Relaxed structures: TiSi on AlGaSb2(001)

The contact is strained to fit the semiconductor's face, in one or more orientations, and the learned potential PET-MAD chose the terminations. DFT then relaxed each cell, with the semiconductor's middle held.

A periodic cell with two interfaces (Al8Ga8Sb16Si16Ti20), relaxed in r2SCAN:
68
Lattice="4.3582 4.3582 0 -4.3582 4.3582 0 2.9323 -1.1725 37.2823" pbc="T T T"
Sb -2.179 4.358 0
Sb 2.179 4.358 0
Al 2.179 2.179 1.544
Al 2.179 6.537 1.544
Sb 0 2.179 3.088
Sb 0 6.537 3.088
Ga 0 4.358 4.62
Ga 4.358 4.358 4.62
Sb -2.179 4.358 6.152
Sb 2.179 4.358 6.152
Al 2.116 2.178 7.681
Al 2.171 6.527 7.686
Sb -0.052 2.683 9.198
Sb -0.026 6.57 9.237
Ga -3.103 4.497 10.044
Ti -0.657 4.62 11.131
Ti 2.296 6.252 11.117
Ti 3.705 3.339 11.832
Ti 0.745 1.881 11.894
Si 1.352 4.218 12.519
Si -2.687 3.838 12.553
Si 2.837 1.427 13.221
Si 3.227 5.377 13.275
Ti -0.618 3.384 14.025
Ti 0.835 6.251 14.008
Ti 0.845 0.5 14.759
Ti 2.322 3.387 14.774
Si -1.153 5.335 15.569
Si 2.791 5.754 15.589
Si 0.407 2.552 16.236
Si 4.377 2.937 16.23
Ti -1.997 3.435 17.053
Ti 0.89 4.899 17.052
Ti 2.374 2.021 17.762
Ti 3.845 4.907 17.755
Si -0.023 2.893 18.57
Si 0.361 6.874 18.574
Si 1.53 0.119 19.231
Si 1.938 4.071 19.232
Ti -0.464 4.942 20.023
Ti 2.411 6.434 20.043
Ti 1.019 2.082 20.789
Ti 3.902 3.58 20.789
Si 1.889 -0.317 21.578
Si 1.492 4.434 21.577
Si 3.109 1.583 22.211
Si 3.408 5.649 22.285
Ti 1.066 6.47 23.016
Ti -0.441 3.613 23.051
Ti 2.698 3.534 23.597
Ti 1.049 0.863 23.662
Al 2.856 5.754 25.171
Ga 3.196 0.968 25.356
Sb 4.906 3.15 25.518
Sb 0.78 3.17 25.56
Al 0.775 0.94 27.144
Sb 2.667 5.383 28.029
Sb 3.19 0.967 28.145
Ga -1.421 3.13 29.615
Ga 2.925 3.204 29.579
Sb 0.753 3.186 31.13
Sb 5.111 3.186 31.13
Al 0.753 1.007 32.674
Al 0.753 5.365 32.674
Sb 2.932 1.007 34.219
Sb 2.932 5.365 34.219
Ga -1.426 3.186 35.751
Ga 2.932 3.186 35.751

A periodic cell with two interfaces (Al25Ga21Sb45Si50Ti55), relaxed in r2SCAN:
196
Lattice="4.3582 8.7165 0 -8.7165 4.3582 0 4.3006 2.2121 44.2323" pbc="T T T"
Sb -6.537 4.358 0
Sb -2.179 4.358 0
Sb 2.179 4.358 0
Sb -2.179 8.716 0
Sb 2.179 8.716 0
Al -2.179 2.179 1.544
Al -6.537 6.537 1.544
Al -2.179 6.537 1.544
Al 2.179 6.537 1.544
Al -2.179 10.896 1.544
Sb 0 2.179 3.088
Sb -4.358 6.537 3.088
Sb 0 6.537 3.088
Sb -4.358 10.896 3.088
Sb 0 10.896 3.088
Ga -4.358 4.358 4.62
Ga 0 4.358 4.62
Ga -4.358 8.716 4.62
Ga 0 8.717 4.62
Ga 4.358 8.716 4.62
Sb -6.537 4.358 6.152
Sb -2.179 4.358 6.152
Sb 2.179 4.358 6.152
Sb -2.179 8.716 6.152
Sb 2.179 8.716 6.152
Al -2.172 2.182 7.692
Al -6.53 6.537 7.701
Al -2.18 6.533 7.691
Al 2.181 6.537 7.704
Al -2.175 10.902 7.685
Sb 0.006 2.134 9.241
Sb -4.348 6.451 9.249
Sb -0.012 6.596 9.243
Sb -4.339 10.878 9.238
Sb 0.002 11.045 9.21
Ga -0.141 4.365 10.7
Ga -4.285 8.645 10.696
Ga 0.021 8.879 10.677
Ga 4.476 8.667 10.813
Ga -4.401 4.378 10.969
Sb 2.115 4.273 12.097
Sb 2.229 8.803 12.158
Sb -2.136 8.769 12.252
Sb -2.154 4.285 12.497
Sb -2.202 12.942 12.553
Al -1.183 6.599 13.464
Al 1.58 6.678 13.577
Al 1.74 2.169 13.943
Al 2.456 10.719 14.035
Ga -0.093 10.843 14.51
Ti 3.122 4.513 14.561
Al -2.934 10.025 14.556
Ti -2.943 5.097 15.539
Si 4.447 9.783 15.519
Ti -1.99 12.769 15.51
Si -5.085 6.495 15.562
Ti 3.493 7.341 15.644
Si -2.076 7.561 15.67
Si 1.177 8.668 15.655
Ti 0.17 6.393 15.811
Si -0.85 4.184 16.608
Ti 1.423 2.942 16.779
Si 2.336 5.357 16.784
Si 0.151 11.916 16.753
Ti -4.105 8.511 16.877
Ti -0.922 9.522 16.871
Ti 2.388 10.582 16.858
Si -3.122 10.898 16.854
Ti -4.962 5.589 18.041
Ti 4.803 8.873 18.048
Ti -1.712 6.647 18.088
Ti 1.526 7.741 18.099
Si -2.702 4.296 18.177
Si 0.494 5.357 18.242
Si 3.766 6.512 18.277
Si -1.654 11.992 18.252
Si 1.624 2.128 19.192
Si -3.828 7.586 19.224
Si -0.581 8.667 19.239
Si 2.692 9.744 19.222
Ti -0.626 3.368 19.341
Ti 0.457 11.022 19.33
Ti 2.64 4.484 19.351
Ti -2.801 9.96 19.378
Ti -3.033 5.182 20.586
Ti 0.231 6.277 20.612
Ti 3.492 7.391 20.633
Ti -1.952 12.831 20.627
Si -5.269 6.45 20.693
Si -2.009 7.535 20.718
Si 1.25 8.632 20.717
Si 4.537 9.728 20.692
Si -0.913 4.266 21.72
Si 2.355 5.363 21.733
Si -3.101 10.82 21.749
Si 0.174 11.898 21.716
Ti 1.325 3.008 21.826
Ti -4.128 8.458 21.836
Ti -0.87 9.557 21.839
Ti 2.416 10.637 21.827
Ti -4.98 5.588 23.079
Ti -1.715 6.662 23.097
Ti 1.548 7.759 23.09
Ti 4.828 8.852 23.086
Si -2.745 4.31 23.196
Si 0.521 5.399 23.205
Si 3.788 6.498 23.224
Si -1.648 11.948 23.214
Si 1.617 2.134 24.22
Si -3.836 7.594 24.222
Si -0.573 8.677 24.217
Si 2.71 9.756 24.216
Ti -0.622 3.388 24.326
Ti 2.642 4.485 24.339
Ti 0.473 11.014 24.319
Ti -2.805 9.951 24.354
Ti -3.032 5.19 25.566
Ti 0.231 6.276 25.574
Ti 3.497 7.377 25.601
Ti -1.944 12.827 25.593
Si -5.266 6.46 25.707
Si -2.009 7.55 25.702
Si 1.257 8.63 25.696
Si 4.54 9.716 25.716
Si -0.913 4.267 26.705
Si 2.361 5.366 26.714
Si 0.173 11.891 26.674
Ti 1.326 3.01 26.823
Ti -0.86 9.555 26.84
Ti 2.411 10.633 26.808
Si -3.094 10.836 26.755
Ti -4.127 8.463 26.865
Ti -1.716 6.596 28.026
Ti -4.95 5.643 28.11
Ti 1.502 7.754 28.085
Ti 4.864 8.855 28.119
Si -2.761 4.275 28.166
Si 0.539 5.374 28.189
Si 3.773 6.527 28.213
Si -1.619 11.978 28.205
Si 1.633 2.175 29.237
Si 2.733 9.755 29.181
Ti 0.47 10.898 29.223
Ti -0.656 3.447 29.319
Ti 2.713 4.487 29.324
Si -3.669 7.638 29.345
Si -0.763 8.603 29.282
Ti -2.838 10.088 29.43
Ti -3.059 5.321 30.437
Ti -0.023 6.401 30.392
Ti 3.472 7.385 30.549
Ti -1.818 12.879 30.547
Si 1.237 8.666 30.618
Si -5.307 6.549 30.793
Sb 4.454 10.005 31.201
Ti -0.782 9.468 31.746
Ti -4.211 8.544 31.775
Sb 1.961 5.451 31.942
Sb 0.637 11.818 31.854
Sb -3.038 11.029 32.151
Sb -1.892 6.847 32.355
Al 2.342 8.203 32.983
Al 6.605 9.421 33.247
Al 2.166 3.36 33.607
Al -2.278 4.558 33.651
Al -2.315 8.959 33.98
Sb 0.199 8.82 34.849
Sb 4.331 8.802 34.855
Sb -0.001 4.256 35.01
Sb -0.148 13.203 35.078
Sb 4.135 4.39 35.193
Ga -0.045 6.552 36.455
Ga 4.294 6.721 36.53
Ga -0.023 10.967 36.523
Ga 4.264 10.849 36.562
Ga -4.407 6.556 36.654
Sb -2.237 6.57 38.08
Sb 2.121 6.57 38.08
Sb -2.237 10.928 38.08
Sb 2.121 10.929 38.08
Sb 6.48 10.929 38.08
Al 2.121 4.391 39.624
Al -2.237 8.749 39.624
Al 2.121 8.749 39.624
Al 6.48 8.749 39.624
Al 2.121 13.108 39.624
Sb -0.058 4.391 41.169
Sb 4.301 4.391 41.169
Sb -0.058 8.749 41.169
Sb 4.301 8.749 41.169
Sb -0.058 13.108 41.169
Ga -4.416 6.57 42.701
Ga -0.058 6.57 42.701
Ga 4.301 6.57 42.701
Ga -0.058 10.929 42.701
Ga 4.301 10.929 42.701

A periodic cell with two interfaces (Al25Ga33Sb54Si48Ti50), relaxed in r2SCAN:
210
Lattice="4.3582 8.7165 0 -8.7165 8.7165 0 -2.8035 6.0492 40.8154" pbc="T T T"
Sb -2.179 4.358 0
Sb 2.179 4.358 0
Sb -6.537 8.716 0
Sb -2.179 8.716 0
Sb 2.179 8.716 0
Sb -2.179 13.075 0
Al -2.179 6.537 1.544
Al 2.179 6.537 1.544
Al -6.537 10.896 1.544
Al -2.179 10.896 1.544
Al 2.179 10.896 1.544
Al -2.179 15.254 1.544
Sb 0 2.179 3.088
Sb -4.358 6.537 3.088
Sb 0 6.537 3.088
Sb -4.358 10.896 3.088
Sb 0 10.896 3.088
Sb -4.358 15.254 3.088
Ga 0 4.358 4.62
Ga -4.358 8.717 4.62
Ga 0 8.716 4.62
Ga -4.358 13.075 4.62
Ga 0 13.075 4.62
Ga -4.358 17.433 4.62
Sb -2.179 4.358 6.152
Sb -6.537 8.717 6.152
Sb -2.179 8.716 6.152
Sb 2.179 8.716 6.152
Sb -6.537 13.075 6.152
Sb -2.179 13.075 6.152
Al -6.591 10.896 7.626
Al -2.278 6.541 7.72
Al -2.299 10.905 7.697
Al 2.143 10.885 7.678
Al -6.432 15.281 7.673
Al -2.199 15.212 7.771
Sb 0.028 6.474 9.045
Sb -4.492 10.808 9.236
Sb -8.707 10.865 9.159
Sb -0.089 10.92 9.174
Sb -4.41 6.592 9.413
Sb -4.364 15.207 9.399
Ga 0.045 8.651 10.479
Ga -8.007 13.079 10.532
Ga -7.721 8.798 10.66
Ga 0.416 13.02 10.726
Ga -5.443 13.06 10.918
Ga -5.135 8.576 11.193
Sb 2.388 8.906 11.773
Ga -4.145 10.993 11.933
Sb -1.614 4.209 11.965
Sb -1.502 8.184 12.661
Ga -8.375 10.231 12.844
Sb -3.155 14.941 12.76
Sb -0.225 12.183 13.377
Sb -7.121 13.939 13.545
Ti -2.955 5.816 13.868
Si -5.194 6.998 13.887
Ti -3.95 9.19 13.869
Si -6.107 10.445 13.881
Ti 2.215 10.954 13.927
Ti -4.763 12.693 13.894
Si 0.883 8.727 13.951
Ti -5.637 16.169 14.016
Si -2.987 11.34 15.021
Si -1.248 4.396 15.06
Ti -0.023 6.668 15.18
Si -2.219 7.852 15.232
Ti -6.945 8.32 15.177
Ti -0.862 10.047 15.152
Ti -7.825 11.783 15.17
Ti -1.72 13.607 15.202
Si -3.921 14.788 15.237
Si -4.773 18.282 15.153
Ti 0.764 12.448 16.342
Ti -4.459 7.201 16.439
Ti 1.642 8.963 16.408
Ti -5.341 10.692 16.395
Ti -6.201 14.179 16.396
Si -3.195 9.476 16.549
Si 2.929 11.215 16.516
Si -4.039 12.871 16.541
Si -2.297 5.928 16.558
Si -4.92 16.41 16.588
Si 0.761 6.833 17.596
Si -6.209 8.568 17.61
Si -0.104 10.325 17.591
Si -7.076 12.062 17.579
Si -0.956 13.795 17.618
Ti -0.532 4.589 17.697
Ti -1.423 8.089 17.727
Ti -8.377 9.828 17.696
Ti -2.264 11.568 17.689
Ti -3.13 15.029 17.71
Ti -3.061 5.735 18.997
Si 0.873 8.723 19.039
Ti -3.935 9.214 18.996
Si -6.095 10.468 19.021
Ti 2.166 10.951 18.964
Si 0.018 12.208 19.046
Ti -4.803 12.693 18.982
Si -6.969 13.941 19.022
Ti -5.691 16.167 18.988
Si -5.217 6.979 19.054
Si -1.311 4.352 20.144
Si -3.025 11.346 20.148
Si -3.902 14.812 20.136
Si -4.8 18.294 20.123
Ti -0.023 6.586 20.18
Si -2.167 7.867 20.171
Ti -0.872 10.091 20.231
Ti -7.882 11.81 20.157
Ti -1.73 13.575 20.247
Ti -2.633 17.058 20.193
Ti -5.33 10.709 21.443
Ti -4.427 7.199 21.484
Ti 0.771 12.445 21.505
Ti -6.213 14.176 21.453
Ti -7.087 17.649 21.483
Si -2.262 5.963 21.59
Si -3.158 9.467 21.618
Si -4.026 12.941 21.587
Si -4.903 16.4 21.555
Si -5.79 19.881 21.571
Si -6.169 8.546 22.6
Si -7.13 12.046 22.557
Si -8.016 15.508 22.623
Si -0.117 10.348 22.71
Si -0.931 13.834 22.728
Ti -4.017 18.51 22.735
Ti -1.423 8.099 22.808
Ti -2.263 11.604 22.779
Ti -9.294 13.257 22.798
Ti -3.113 15.064 22.757
Si -6.125 10.472 23.932
Ti -5.676 16.099 23.95
Ti -2.97 5.768 24.008
Si 0.849 8.661 24.042
Ti -4.799 12.711 24.034
Si -7.027 13.893 23.986
Ti -6.542 19.621 23.996
Ti -3.873 9.351 24.079
Si -5.105 7.068 24.214
Si 0.067 12.266 24.255
Ti -2.706 17.069 25.071
Ti -7.9 11.776 25.212
Si -3.955 14.809 25.215
Si -4.894 18.179 25.218
Si -2.145 7.869 25.328
Si -2.93 11.527 25.291
Ti -1.72 13.734 25.312
Ti -0.739 10.11 25.387
Si -10.147 12.959 25.351
Ti -8.689 15.193 25.358
Al -5.361 10.999 26.188
Ga -6.937 17.028 26.332
Ga -6.307 14.022 26.358
Ga -6.861 19.611 26.733
Ga -2.731 5.914 26.79
Ga -3.011 9.596 26.931
Ga -7.379 9.668 27.29
Ga -2.895 15.688 27.351
Sb -0.629 10.399 28.312
Sb -0.621 14.664 28.314
Sb -9.224 14.838 28.288
Sb -5.011 14.788 28.633
Sb -5.053 19.233 28.706
Sb -4.868 10.343 28.771
Al -0.641 8.228 29.91
Al -0.663 12.54 29.95
Al -9.261 12.796 30.023
Al -5.006 8.029 30.077
Al -4.864 12.635 30.186
Al -5.153 16.976 30.154
Sb 1.564 12.612 31.505
Sb -2.788 8.194 31.555
Sb -7.126 12.613 31.615
Sb -2.864 16.924 31.577
Sb -2.706 12.583 31.672
Sb -7.305 16.967 31.652
Ga -2.805 6.035 33.114
Ga -7.16 10.404 33.123
Ga -2.802 10.361 33.132
Ga -7.167 19.177 33.118
Ga -7.164 14.778 33.154
Ga -2.799 14.784 33.157
Sb -4.983 10.407 34.663
Sb -0.624 10.407 34.663
Sb -9.341 14.766 34.663
Sb -4.983 14.766 34.663
Sb -0.624 14.766 34.663
Sb -4.983 19.124 34.663
Al -4.983 8.228 36.208
Al -9.341 12.587 36.208
Al -4.983 12.587 36.208
Al -0.624 12.587 36.208
Al -9.341 16.945 36.208
Al -4.983 16.945 36.208
Sb -2.804 8.228 37.752
Sb -7.162 12.587 37.752
Sb -2.803 12.587 37.752
Sb -7.162 16.945 37.752
Sb -2.803 16.945 37.752
Sb -7.162 21.303 37.752
Ga -2.804 6.049 39.284
Ga -7.162 10.407 39.284
Ga -2.803 10.407 39.284
Ga -7.162 14.766 39.284
Ga -2.803 14.766 39.284
Ga -7.162 19.124 39.284
